Relaxed point defects in Ba4HfSb4 (P-43n)

Each is one defect in a periodic cell, named by the atoms that it adds and removes. Nearby atoms may have rearranged, and its site needn't be the most stable one. Unless it was free, the lattice is the bulk crystal's, which may come from another functional.

One Sb vacancy (Ba32Hf8Sb31, charge +3), relaxed in r2SCAN+rVV10:
71
Lattice="14.3873 0 0 0 14.3873 0 0 0 14.3873" pbc="T T T"
Hf 0.001 0.006 0.004
Hf 3.584 7.207 0.036
Ba 9.33 1.954 1.367
Ba 5.083 12.446 1.377
Sb 12.8 1.597 1.604
Sb 9.275 5.519 1.592
Sb 5.132 8.845 1.642
Sb 1.605 12.811 1.602
Sb 2.094 5.611 1.714
Sb 12.315 8.776 1.653
Ba 13.024 5.078 1.909
Ba 5.868 5.206 1.953
Ba 8.581 9.184 2.035
Ba 1.372 9.339 1.953
Sb 5.61 1.722 2.1
Ba 2.101 2.105 2.097
Ba 12.282 12.299 2.083
Sb 8.753 12.722 2.088
Hf 7.204 0.043 3.592
Ba 12.448 1.38 5.076
Sb 8.855 1.645 5.128
Ba 9.546 5.077 5.063
Ba 5.063 9.555 5.074
Ba 1.907 13.034 5.082
Ba 1.958 5.868 5.193
Ba 12.305 8.629 5.185
Sb 5.503 12.904 5.177
Sb 12.895 5.18 5.505
Sb 8.679 8.702 5.524
Sb 1.591 9.276 5.515
Sb 1.72 2.111 5.605
Sb 12.696 12.313 5.606
Ba 9.162 12.322 5.798
Ba 5.203 1.965 5.865
Hf 0.036 3.593 7.202
Hf 7.19 7.199 7.191
Hf 14.374 10.793 7.194
Ba 9.182 2.028 8.58
Ba 5.187 12.301 8.624
Sb 8.682 5.52 8.681
Sb 5.521 8.684 8.691
Sb 12.725 2.082 8.754
Sb 12.783 9.236 8.84
Sb 1.656 12.31 8.778
Sb 1.64 5.128 8.853
Ba 12.306 5.793 9.16
Ba 2.032 8.58 9.185
Sb 8.845 12.781 9.245
Ba 1.951 1.371 9.325
Sb 5.517 1.593 9.267
Ba 9.324 9.319 9.323
Ba 12.418 13.006 9.317
Ba 5.076 5.066 9.544
Hf 7.193 14.376 10.792
Sb 8.778 1.66 12.307
Ba 12.299 2.084 12.28
Ba 8.618 5.186 12.297
Ba 5.795 9.165 12.307
Ba 2.086 12.283 12.297
Sb 5.607 12.698 12.312
Ba 1.38 5.084 12.445
Ba 13.004 9.315 12.418
Sb 12.312 5.608 12.692
Sb 2.081 8.761 12.723
Sb 1.593 1.609 12.801
Sb 9.238 8.844 12.783
Sb 12.788 12.799 12.799
Sb 5.169 5.511 12.894
Ba 5.074 1.912 13.027
Ba 9.306 12.42 13.005
Hf 10.794 7.195 14.372

One Sb vacancy (Ba32Hf8Sb31, charge +1), loosely relaxed in r2SCAN+rVV10:
71
Lattice="14.3873 0 0 0 14.3873 0 0 0 14.3873" pbc="T T T"
Hf 0.002 0.007 0.004
Hf 3.597 7.201 0.024
Ba 9.317 1.963 1.375
Ba 5.083 12.439 1.388
Sb 12.8 1.603 1.596
Sb 9.271 5.518 1.583
Sb 5.134 8.871 1.602
Sb 1.596 12.807 1.606
Sb 2.096 5.622 1.726
Sb 12.321 8.777 1.65
Ba 13.018 5.091 1.947
Ba 1.382 9.323 1.963
Sb 5.619 1.717 2.088
Ba 2.106 2.113 2.109
Ba 5.855 5.253 2.133
Ba 8.579 9.175 2.06
Ba 12.283 12.295 2.094
Sb 8.762 12.723 2.069
Hf 7.198 0.022 3.595
Ba 12.439 1.395 5.079
Sb 8.871 1.61 5.122
Ba 9.374 5.107 5.1
Ba 5.103 9.378 5.099
Sb 5.509 12.853 5.148
Ba 1.945 13.026 5.094
Ba 12.278 8.603 5.199
Ba 2.135 5.861 5.261
Sb 12.851 5.156 5.512
Sb 8.718 8.725 5.531
Sb 1.585 9.278 5.516
Sb 1.726 2.104 5.62
Sb 12.698 12.331 5.61
Ba 9.149 12.279 5.796
Ba 5.257 2.144 5.853
Hf 0.023 3.603 7.198
Hf 7.164 7.168 7.162
Hf 14.372 10.795 7.188
Ba 9.177 2.06 8.576
Ba 5.2 12.274 8.593
Sb 8.711 5.531 8.718
Sb 5.527 8.715 8.713
Sb 12.728 2.063 8.755
Sb 12.781 9.242 8.839
Sb 1.653 12.317 8.78
Sb 1.603 5.132 8.875
Ba 12.265 5.793 9.15
Ba 2.059 8.582 9.179
Sb 8.844 12.78 9.249
Ba 1.962 1.381 9.315
Sb 5.519 1.587 9.264
Ba 9.279 9.278 9.279
Ba 12.407 12.998 9.311
Ba 5.103 5.104 9.374
Hf 7.187 14.374 10.79
Sb 8.778 1.655 12.313
Ba 12.293 2.096 12.278
Ba 8.591 5.201 12.275
Ba 5.795 9.153 12.267
Ba 2.09 12.282 12.295
Sb 5.602 12.704 12.322
Ba 1.392 5.09 12.442
Ba 12.993 9.307 12.408
Sb 12.325 5.61 12.698
Sb 2.066 8.764 12.727
Sb 1.6 1.604 12.802
Sb 5.145 5.515 12.849
Sb 9.248 8.846 12.779
Sb 12.786 12.801 12.8
Ba 5.088 1.947 13.016
Ba 9.298 12.412 12.996
Hf 10.794 7.189 14.371

One Sb vacancy (Ba32Hf8Sb31, charge +2, atomic moments summing to 0.4 μB), relaxed in r2SCAN+rVV10:
71
Lattice="14.3873 0 0 0 14.3873 0 0 0 14.3873" pbc="T T T"
Hf 0.004 0.009 0.006
Hf 3.591 7.208 0.034
Ba 9.327 1.956 1.37
Ba 5.084 12.447 1.389
Sb 12.801 1.605 1.599
Sb 9.283 5.515 1.584
Sb 12.32 8.781 1.645
Sb 5.133 8.866 1.62
Sb 1.599 12.811 1.608
Sb 2.1 5.62 1.728
Ba 13.026 5.088 1.921
Ba 5.875 5.23 2.02
Ba 8.582 9.179 2.04
Ba 1.377 9.334 1.958
Sb 5.617 1.725 2.097
Ba 2.107 2.112 2.107
Ba 12.281 12.3 2.09
Sb 8.754 12.722 2.08
Hf 7.202 0.036 3.595
Ba 12.446 1.393 5.08
Sb 8.865 1.628 5.127
Ba 9.488 5.09 5.079
Ba 5.082 9.49 5.084
Ba 1.921 13.035 5.092
Ba 2.024 5.881 5.233
Ba 12.282 8.621 5.184
Sb 5.501 12.895 5.169
Sb 12.894 5.176 5.503
Sb 8.685 8.709 5.517
Sb 1.587 9.288 5.515
Sb 1.735 2.114 5.616
Sb 12.692 12.329 5.61
Ba 9.152 12.291 5.797
Ba 5.239 2.024 5.868
Hf 0.034 3.598 7.202
Hf 7.169 7.171 7.168
Hf 14.367 10.797 7.192
Ba 9.178 2.034 8.58
Ba 5.185 12.277 8.612
Sb 12.726 2.072 8.75
Sb 8.695 5.513 8.689
Sb 5.509 8.686 8.692
Sb 12.774 9.239 8.835
Sb 1.648 12.314 8.783
Sb 1.618 5.133 8.868
Ba 12.28 5.792 9.153
Ba 2.034 8.585 9.18
Sb 8.838 12.77 9.248
Ba 1.956 1.377 9.325
Sb 5.517 1.586 9.274
Ba 9.289 9.286 9.289
Ba 12.407 13.001 9.315
Ba 5.082 5.08 9.486
Hf 7.19 14.369 10.794
Sb 8.782 1.65 12.311
Ba 12.299 2.092 12.279
Ba 8.611 5.187 12.28
Ba 5.795 9.156 12.28
Ba 2.087 12.284 12.299
Sb 5.605 12.697 12.324
Ba 1.391 5.092 12.447
Ba 12.996 9.314 12.407
Sb 12.325 5.612 12.691
Sb 2.073 8.76 12.724
Sb 1.601 1.609 12.805
Sb 9.245 8.842 12.772
Sb 12.788 12.805 12.801
Sb 5.166 5.509 12.891
Ba 5.085 1.924 13.025
Ba 9.303 12.411 13.002
Hf 10.798 7.193 14.365

One Ba vacancy (Ba31Hf8Sb32, charge -2), loosely relaxed in r2SCAN+rVV10:
71
Lattice="14.3873 0 0 0 14.3873 0 0 0 14.3873" pbc="T T T"
Hf 10.806 7.168 0.015
Hf 0.11 0.109 0.103
Ba 9.269 1.975 1.389
Ba 5.08 12.472 1.406
Sb 5.178 8.905 1.543
Sb 1.601 12.677 1.526
Sb 12.67 1.525 1.589
Sb 9.232 5.524 1.581
Sb 2.102 5.683 1.642
Sb 12.342 8.736 1.678
Ba 13.122 4.948 1.947
Ba 1.397 9.274 1.974
Sb 5.692 1.637 2.09
Ba 5.719 5.164 2.082
Ba 8.591 9.152 2.106
Ba 12.316 12.276 2.062
Sb 8.807 12.672 2.082
Hf 7.242 14.367 3.607
Ba 1.954 13.123 4.948
Ba 12.473 1.405 5.064
Ba 9.295 5.066 5.074
Ba 5.076 9.296 5.058
Sb 5.524 12.79 5.13
Sb 8.909 1.554 5.164
Ba 2.083 5.721 5.165
Ba 12.299 8.568 5.215
Sb 12.79 5.137 5.519
Sb 1.584 9.23 5.517
Sb 5.595 5.595 5.598
Sb 8.798 8.787 5.606
Sb 12.729 12.331 5.59
Sb 1.644 2.107 5.677
Ba 5.168 2.084 5.709
Ba 9.189 12.285 5.826
Hf 14.37 3.613 7.234
Hf 7.192 7.191 7.189
Hf 0.02 10.802 7.162
Ba 9.155 2.102 8.583
Ba 5.222 12.292 8.557
Sb 1.686 12.333 8.732
Sb 12.68 2.074 8.795
Sb 8.778 5.606 8.8
Sb 5.607 8.798 8.776
Sb 1.553 5.17 8.906
Sb 12.812 9.28 8.855
Ba 2.105 8.59 9.147
Sb 5.532 1.579 9.215
Ba 12.274 5.824 9.185
Ba 1.984 1.391 9.259
Ba 5.066 5.073 9.292
Ba 9.303 9.298 9.298
Sb 8.867 12.806 9.288
Ba 12.452 13.012 9.341
Hf 7.168 0.017 10.801
Sb 8.737 1.686 12.331
Ba 12.274 2.065 12.306
Ba 8.562 5.22 12.296
Ba 5.826 9.188 12.274
Ba 2.063 12.311 12.27
Sb 5.591 12.73 12.329
Ba 13.01 9.339 12.443
Ba 1.408 5.077 12.47
Sb 1.525 1.598 12.663
Sb 12.333 5.594 12.725
Sb 2.079 8.8 12.672
Sb 5.132 5.518 12.788
Sb 9.287 8.866 12.806
Sb 12.843 12.85 12.85
Ba 9.333 12.453 13.011
Ba 4.946 1.948 13.117
Hf 3.611 7.236 14.365

One Ba vacancy (Ba31Hf8Sb32, charge -1, atomic moments summing to 0.4 μB), relaxed in r2SCAN+rVV10:
71
Lattice="14.3873 0 0 0 14.3873 0 0 0 14.3873" pbc="T T T"
Hf 10.804 7.164 0.016
Hf 0.108 0.096 0.085
Ba 9.269 1.961 1.39
Ba 5.101 12.45 1.392
Sb 5.174 8.899 1.546
Sb 1.604 12.676 1.518
Sb 12.683 1.515 1.603
Sb 9.239 5.511 1.582
Sb 2.105 5.684 1.642
Sb 12.35 8.724 1.679
Ba 13.117 4.965 1.954
Ba 1.403 9.262 1.968
Sb 5.69 1.641 2.097
Ba 5.726 5.185 2.08
Ba 8.594 9.142 2.115
Ba 12.317 12.248 2.087
Sb 8.814 12.671 2.085
Hf 7.243 14.355 3.616
Ba 1.948 13.119 4.955
Ba 12.455 1.397 5.107
Ba 9.293 5.074 5.075
Ba 5.079 9.286 5.063
Sb 5.515 12.797 5.126
Sb 8.896 1.559 5.161
Ba 2.084 5.734 5.172
Ba 12.299 8.568 5.22
Sb 12.791 5.137 5.518
Sb 1.587 9.243 5.511
Sb 5.595 5.598 5.593
Sb 8.802 8.783 5.608
Sb 12.729 12.335 5.597
Sb 1.638 2.117 5.657
Ba 5.177 2.094 5.725
Ba 9.192 12.267 5.833
Hf 14.363 3.621 7.231
Hf 7.192 7.193 7.189
Hf 0.022 10.802 7.165
Ba 9.149 2.109 8.589
Ba 5.225 12.295 8.561
Sb 1.688 12.338 8.731
Sb 12.679 2.072 8.79
Sb 8.773 5.606 8.802
Sb 5.609 8.805 8.772
Sb 1.555 5.165 8.896
Sb 12.815 9.282 8.859
Ba 2.113 8.589 9.143
Ba 1.969 1.395 9.25
Sb 5.519 1.578 9.228
Ba 12.263 5.828 9.184
Ba 5.067 5.075 9.289
Ba 9.304 9.298 9.3
Sb 8.87 12.811 9.29
Ba 12.445 13.011 9.33
Hf 7.17 0.018 10.799
Sb 8.736 1.686 12.336
Ba 12.267 2.099 12.283
Ba 8.557 5.221 12.295
Ba 5.833 9.182 12.259
Ba 2.097 12.304 12.251
Sb 5.602 12.727 12.33
Ba 13.011 9.322 12.44
Ba 1.403 5.097 12.457
Sb 1.515 1.605 12.656
Sb 12.335 5.601 12.722
Sb 2.08 8.805 12.671
Sb 5.124 5.516 12.787
Sb 9.29 8.867 12.813
Sb 12.835 12.859 12.87
Ba 9.316 12.441 13.013
Ba 4.948 1.954 13.104
Hf 3.613 7.238 14.357

One interstitial Sb atom (Ba32Hf8Sb33, charge +1), relaxed in r2SCAN+rVV10:
73
Lattice="14.3873 0 0 0 14.3873 0 0 0 14.3873" pbc="T T T"
Hf 14.372 0.064 0.01
Hf 10.868 7.298 0.049
Sb 11.298 4.229 0.238
Ba 9.217 1.804 1.342
Sb 9.049 5.635 1.441
Ba 5.079 12.401 1.367
Sb 5.224 8.856 1.559
Sb 1.588 12.824 1.573
Sb 12.877 1.656 1.704
Sb 2.235 5.637 1.721
Sb 12.419 8.795 1.737
Sb 5.607 1.615 2.023
Ba 1.487 9.356 1.993
Ba 2.134 2.105 2.094
Ba 5.717 5.15 2.103
Ba 8.605 9.239 2.145
Ba 12.307 12.326 2.119
Sb 8.786 12.698 2.066
Ba 13.407 5.336 2.428
Hf 7.171 14.354 3.593
Ba 9.287 5.077 5.049
Ba 12.389 1.402 5.135
Sb 8.841 1.579 5.096
Ba 5.11 9.284 5.073
Sb 5.499 12.781 5.117
Ba 1.946 13.036 5.089
Ba 12.277 8.651 5.287
Ba 2.182 5.829 5.355
Sb 1.596 9.269 5.541
Sb 1.656 2.127 5.583
Sb 5.633 5.574 5.576
Sb 8.802 8.783 5.607
Sb 12.716 12.332 5.633
Sb 12.742 5.178 5.673
Ba 5.215 2.085 5.786
Ba 9.15 12.289 5.814
Hf 0.007 3.604 7.227
Hf 7.191 7.186 7.187
Hf 0.019 10.803 7.215
Ba 9.129 2.078 8.555
Ba 5.199 12.244 8.555
Sb 12.7 2.039 8.734
Sb 8.762 5.566 8.762
Sb 5.592 8.762 8.779
Sb 1.668 12.338 8.793
Sb 1.556 5.127 8.935
Sb 12.821 9.27 8.901
Ba 12.219 5.833 9.021
Sb 5.493 1.552 9.21
Ba 2.108 8.58 9.212
Sb 8.856 12.762 9.249
Ba 1.956 1.392 9.295
Ba 5.078 5.067 9.282
Ba 9.304 9.273 9.3
Ba 12.402 12.99 9.289
Hf 7.147 14.342 10.739
Ba 12.231 1.992 12.162
Ba 8.541 5.187 12.224
Sb 8.724 1.628 12.264
Ba 5.847 9.162 12.256
Ba 2.096 12.326 12.291
Sb 5.588 12.693 12.311
Sb 12.22 5.801 12.432
Ba 13.047 9.435 12.438
Ba 1.366 5.106 12.486
Sb 1.577 1.633 12.784
Sb 5.115 5.521 12.772
Sb 2.072 8.811 12.754
Sb 9.33 8.898 12.846
Sb 12.752 12.861 12.811
Ba 5.076 1.957 12.959
Ba 9.26 12.449 12.984
Hf 3.657 7.229 14.368

One interstitial Sb atom (Ba32Hf8Sb33, charge +3), relaxed in r2SCAN+rVV10:
73
Lattice="14.3873 0 0 0 14.3873 0 0 0 14.3873" pbc="T T T"
Hf 10.799 7.193 0
Hf 0 14.384 -0.001
Sb 7.2 14.381 0.006
Ba 9.519 2.192 1.538
Ba 4.876 12.194 1.539
Sb 12.85 1.609 1.612
Sb 9.235 5.592 1.613
Sb 5.162 8.793 1.609
Sb 1.542 12.775 1.613
Sb 2.095 5.576 1.66
Sb 12.303 8.806 1.659
Sb 5.665 1.603 1.99
Ba 13.034 5.136 1.979
Ba 1.357 9.25 1.977
Sb 8.74 12.767 2.016
Ba 2.06 2.095 2.11
Ba 5.808 5.261 2.109
Ba 8.586 9.128 2.123
Ba 12.337 12.288 2.118
Hf 7.199 14.382 3.67
Ba 12.472 1.388 5.112
Sb 8.881 1.599 5.103
Ba 9.325 5.151 5.118
Ba 5.067 9.234 5.12
Sb 5.509 12.786 5.101
Ba 1.919 13.003 5.114
Ba 2.101 5.808 5.231
Ba 12.284 8.579 5.232
Sb 12.815 5.122 5.517
Sb 1.573 9.266 5.513
Sb 1.696 2.069 5.611
Sb 5.607 5.582 5.597
Sb 8.778 8.814 5.608
Sb 12.695 12.323 5.621
Ba 5.21 2.127 5.873
Ba 9.18 12.264 5.88
Hf 0.003 3.6 7.192
Hf 7.194 7.193 7.193
Hf 0.002 10.785 7.195
Ba 9.19 2.12 8.51
Ba 5.212 12.259 8.507
Sb 12.705 2.057 8.77
Sb 8.777 5.575 8.783
Sb 5.614 8.807 8.787
Sb 1.695 12.324 8.769
Sb 1.572 5.124 8.871
Sb 12.823 9.256 8.872
Ba 12.281 5.803 9.157
Ba 2.109 8.579 9.156
Ba 1.921 1.39 9.27
Sb 5.513 1.604 9.275
Ba 5.062 5.155 9.262
Ba 9.327 9.231 9.268
Sb 8.877 12.785 9.287
Ba 12.469 12.998 9.283
Hf 7.189 0.003 10.715
Ba 12.329 2.096 12.273
Ba 8.58 5.262 12.269
Ba 5.808 9.135 12.269
Ba 2.048 12.291 12.271
Sb 8.722 1.615 12.386
Ba 1.35 5.139 12.409
Ba 13.032 9.246 12.413
Sb 5.641 12.79 12.385
Sb 12.291 5.574 12.725
Sb 2.092 8.813 12.727
Sb 1.541 1.61 12.773
Ba 4.872 2.195 12.845
Sb 5.152 5.596 12.769
Sb 9.233 8.796 12.776
Sb 12.835 12.776 12.781
Ba 9.505 12.196 12.851
Hf 3.59 7.194 14.385

One interstitial Sb atom (Ba32Hf8Sb33, charge -1), relaxed in r2SCAN+rVV10:
73
Lattice="14.3873 0 0 0 14.3873 0 0 0 14.3873" pbc="T T T"
Hf 0.017 0.02 0.007
Hf 10.851 7.088 0.08
Ba 9.414 2.142 1.322
Ba 5.134 12.413 1.388
Sb 5.127 8.853 1.578
Sb 1.636 12.789 1.574
Sb 12.878 1.588 1.657
Sb 2.146 5.603 1.74
Sb 12.426 8.726 1.687
Sb 9.155 5.696 1.802
Sb 5.676 1.673 2.013
Ba 1.457 9.303 1.993
Ba 2.167 2.093 2.072
Ba 5.8 5.229 2.132
Ba 12.328 12.262 2.089
Sb 8.867 12.764 2.077
Ba 8.575 9.204 2.181
Ba 13.232 5.195 2.348
Hf 7.247 0.021 3.564
Ba 12.394 1.332 5.067
Sb 8.873 1.587 5.141
Ba 9.238 5.078 5.148
Ba 5.101 9.265 5.096
Sb 5.554 12.792 5.084
Ba 1.979 12.985 5.076
Ba 12.257 8.595 5.224
Ba 2.143 5.78 5.323
Sb 1.597 9.21 5.538
Sb 1.692 2.052 5.566
Sb 12.772 5.078 5.585
Sb 5.576 5.583 5.639
Sb 12.737 12.28 5.589
Sb 8.786 8.781 5.713
Ba 5.241 2.085 5.782
Ba 9.163 12.264 5.835
Hf 0.014 3.524 7.186
Hf 0.017 10.75 7.187
Hf 7.155 7.175 7.258
Ba 5.213 12.21 8.543
Sb 12.688 1.928 8.625
Ba 9.113 2.045 8.578
Sb 8.681 5.511 8.835
Ba 12.183 5.784 8.812
Sb 5.536 8.745 8.836
Sb 1.667 12.286 8.78
Sb 1.503 5.046 8.946
Sb 12.787 9.25 8.852
Sb 5.494 1.521 9.214
Ba 2.052 8.507 9.236
Ba 1.965 1.347 9.298
Sb 8.853 12.71 9.288
Ba 12.389 12.893 9.259
Ba 5.034 5.051 9.356
Ba 9.33 9.145 9.494
Hf 7.147 14.317 10.766
Sb 12.02 6.399 11.935
Ba 12.225 1.775 12.018
Sb 8.688 1.615 12.304
Ba 8.646 5.171 12.334
Ba 5.838 9.121 12.323
Ba 2.107 12.274 12.29
Sb 5.57 12.674 12.318
Ba 13.026 9.498 12.499
Ba 0.95 5.135 12.568
Sb 1.571 1.607 12.762
Sb 5.141 5.494 12.825
Sb 2.034 8.756 12.755
Sb 12.759 12.829 12.814
Ba 5.07 1.967 12.97
Sb 9.217 8.925 13.05
Ba 9.243 12.414 13.028
Sb 11.932 4.394 13.862
Hf 3.602 7.158 14.375

One interstitial Sb atom (Ba32Hf8Sb33, charge -3), loosely relaxed in r2SCAN+rVV10:
73
Lattice="14.3873 0 0 0 14.3873 0 0 0 14.3873" pbc="T T T"
Hf 14.385 0.029 -0.001
Sb 7.161 3.618 0.026
Hf 10.845 7.262 0.012
Ba 5.107 12.445 1.389
Ba 9.367 1.818 1.482
Sb 12.853 1.644 1.623
Sb 5.118 8.938 1.571
Sb 12.398 8.883 1.633
Sb 1.615 12.842 1.588
Sb 9.375 5.646 1.673
Sb 2.007 5.678 1.678
Ba 12.955 5.129 1.973
Ba 1.403 9.356 1.985
Ba 2.117 2.154 2.059
Ba 8.59 9.146 2.093
Ba 12.293 12.315 2.094
Sb 8.784 12.652 2.078
Sb 5.527 1.547 2.165
Ba 5.674 5.398 2.204
Hf 7.186 14.315 3.638
Ba 12.417 1.386 5.101
Ba 9.259 5.049 5.08
Ba 5.098 9.259 5.09
Ba 2.027 13.014 5.066
Sb 8.873 1.527 5.172
Ba 2.08 5.815 5.222
Ba 12.26 8.575 5.164
Sb 5.557 12.69 5.182
Sb 12.791 5.132 5.54
Sb 1.59 9.26 5.534
Sb 1.663 2.073 5.594
Sb 8.775 8.745 5.573
Sb 12.734 12.331 5.601
Sb 5.555 5.55 5.675
Ba 5.225 2.07 5.76
Ba 9.175 12.23 5.794
Hf 0.002 3.598 7.194
Hf 7.194 7.162 7.19
Hf 0 10.793 7.191
Ba 9.161 2.073 8.611
Ba 5.213 12.226 8.582
Sb 8.83 5.574 8.739
Sb 12.729 2.061 8.784
Sb 5.613 8.745 8.805
Sb 12.804 9.246 8.838
Sb 1.654 12.328 8.782
Sb 1.594 5.127 8.86
Sb 5.528 1.521 9.193
Ba 12.301 5.807 9.17
Ba 2.134 8.572 9.213
Sb 8.839 12.689 9.186
Ba 1.977 1.382 9.275
Ba 5.128 5.046 9.314
Ba 9.29 9.255 9.292
Ba 12.363 13.011 9.325
Hf 7.211 14.311 10.733
Sb 8.879 1.533 12.191
Ba 8.712 5.351 12.217
Ba 12.281 2.149 12.319
Ba 5.804 9.142 12.29
Ba 2.104 12.311 12.293
Sb 5.612 12.65 12.293
Ba 1.439 5.129 12.426
Ba 12.995 9.345 12.395
Sb 1.542 1.62 12.747
Sb 5.028 5.64 12.727
Sb 12.389 5.666 12.715
Sb 1.999 8.876 12.741
Sb 9.278 8.92 12.805
Sb 12.766 12.836 12.807
Ba 5.018 1.822 12.869
Ba 9.28 12.428 12.992
Hf 3.549 7.267 14.375

One interstitial Sb atom (Ba32Hf8Sb33, charge +2, atomic moments summing to 0.4 μB), relaxed in r2SCAN+rVV10:
73
Lattice="14.3873 0 0 0 14.3873 0 0 0 14.3873" pbc="T T T"
Hf 10.873 7.31 0.027
Sb 11.259 4.083 0.132
Ba 9.174 1.746 1.34
Ba 5.056 12.412 1.377
Sb 9.218 5.572 1.505
Sb 5.232 8.866 1.568
Sb 1.527 12.885 1.604
Sb 12.864 1.78 1.677
Sb 2.228 5.655 1.738
Sb 12.402 8.823 1.712
Sb 5.614 1.626 2.033
Ba 1.479 9.372 2.01
Ba 2.157 2.134 2.106
Ba 5.755 5.164 2.112
Ba 12.282 12.325 2.115
Sb 8.764 12.679 2.067
Ba 8.612 9.245 2.152
Ba 13.356 5.376 2.375
Hf 7.161 14.344 3.606
Ba 12.395 1.395 5.129
Sb 8.848 1.563 5.093
Ba 9.303 5.049 5.126
Ba 5.111 9.281 5.086
Sb 5.489 12.776 5.122
Ba 1.947 13.036 5.115
Ba 12.274 8.652 5.285
Ba 2.183 5.833 5.362
Sb 1.594 9.272 5.548
Sb 1.663 2.121 5.583
Sb 5.643 5.567 5.577
Sb 8.801 8.767 5.598
Sb 12.715 12.324 5.622
Sb 12.773 5.194 5.653
Ba 5.218 2.085 5.791
Ba 9.145 12.279 5.821
Hf 0.015 3.606 7.214
Hf 7.195 7.18 7.19
Hf 0.012 10.797 7.218
Ba 9.114 2.067 8.552
Ba 5.198 12.241 8.561
Sb 12.686 2.032 8.681
Sb 8.773 5.565 8.776
Sb 5.592 8.755 8.777
Sb 1.661 12.332 8.799
Sb 1.547 5.121 8.942
Sb 12.817 9.26 8.907
Ba 12.238 5.824 9.037
Sb 5.49 1.556 9.218
Ba 2.105 8.58 9.213
Ba 1.963 1.387 9.275
Ba 5.073 5.068 9.277
Ba 9.297 9.276 9.285
Sb 8.847 12.76 9.259
Ba 12.388 12.981 9.271
Hf 7.137 14.341 10.743
Ba 12.233 1.959 12.053
Ba 8.528 5.188 12.212
Ba 5.823 9.174 12.248
Sb 8.723 1.63 12.262
Ba 2.092 12.341 12.288
Sb 5.578 12.7 12.325
Ba 13.052 9.471 12.439
Ba 1.436 5.1 12.483
Sb 12.308 5.788 12.523
Sb 1.571 1.636 12.772
Sb 5.126 5.529 12.79
Sb 2.072 8.824 12.77
Sb 9.311 8.866 12.835
Sb 12.74 12.883 12.818
Ba 5.084 1.955 12.964
Ba 9.244 12.434 12.979
Hf 14.354 0.106 14.382
Hf 3.659 7.244 14.384

One interstitial Sb atom (Ba32Hf8Sb33, charge -2, atomic moments summing to 0.5 μB), relaxed in r2SCAN+rVV10:
73
Lattice="14.3873 0 0 0 14.3873 0 0 0 14.3873" pbc="T T T"
Hf 10.828 7.237 0.012
Sb 6.894 3.461 0.331
Ba 9.447 1.813 1.447
Ba 5.134 12.461 1.357
Sb 12.902 1.651 1.616
Sb 12.39 8.876 1.613
Sb 5.114 8.993 1.551
Sb 1.653 12.863 1.578
Sb 2.017 5.724 1.685
Sb 9.387 5.653 1.725
Ba 2.145 2.2 2.033
Ba 12.969 5.134 1.983
Ba 1.401 9.378 1.975
Sb 8.827 12.65 2.049
Sb 5.568 1.559 2.118
Ba 8.601 9.151 2.09
Ba 12.322 12.313 2.084
Ba 5.659 5.568 2.323
Hf 7.259 14.309 3.614
Ba 12.436 1.383 5.088
Sb 8.902 1.534 5.147
Ba 9.271 5.04 5.117
Ba 5.107 9.296 5.097
Sb 5.533 12.756 5.117
Ba 1.996 13.021 5.061
Ba 2.063 5.82 5.242
Ba 12.262 8.572 5.155
Sb 12.788 5.137 5.544
Sb 1.594 9.267 5.527
Sb 1.683 2.089 5.577
Sb 8.771 8.729 5.58
Sb 12.726 12.324 5.597
Sb 5.537 5.55 5.745
Ba 5.249 2.067 5.751
Ba 9.18 12.216 5.79
Hf 0.006 3.6 7.184
Hf 7.195 7.165 7.229
Hf 14.385 10.787 7.188
Ba 5.216 12.249 8.545
Ba 9.183 2.092 8.581
Sb 12.738 2.05 8.758
Sb 8.785 5.584 8.849
Sb 5.606 8.784 8.785
Sb 12.802 9.238 8.835
Sb 1.658 12.327 8.771
Sb 1.574 5.127 8.869
Ba 1.978 1.384 9.248
Sb 5.551 1.529 9.17
Ba 12.275 5.796 9.178
Ba 2.134 8.568 9.198
Sb 8.85 12.692 9.175
Ba 5.101 5.057 9.318
Ba 9.292 9.247 9.3
Ba 12.371 13.009 9.32
Hf 7.229 14.313 10.717
Sb 8.925 1.498 12.171
Ba 12.317 2.136 12.278
Ba 5.806 9.14 12.259
Ba 2.105 12.309 12.279
Sb 5.625 12.651 12.266
Ba 1.407 5.143 12.427
Ba 8.589 5.163 12.379
Ba 12.982 9.324 12.398
Sb 1.534 1.635 12.723
Sb 12.348 5.632 12.718
Sb 5.012 5.653 12.726
Sb 1.995 8.876 12.72
Ba 4.971 1.803 12.778
Sb 9.248 8.852 12.793
Sb 12.787 12.822 12.808
Ba 9.301 12.38 12.974
Hf 0.022 0.028 14.374
Hf 3.554 7.297 14.365
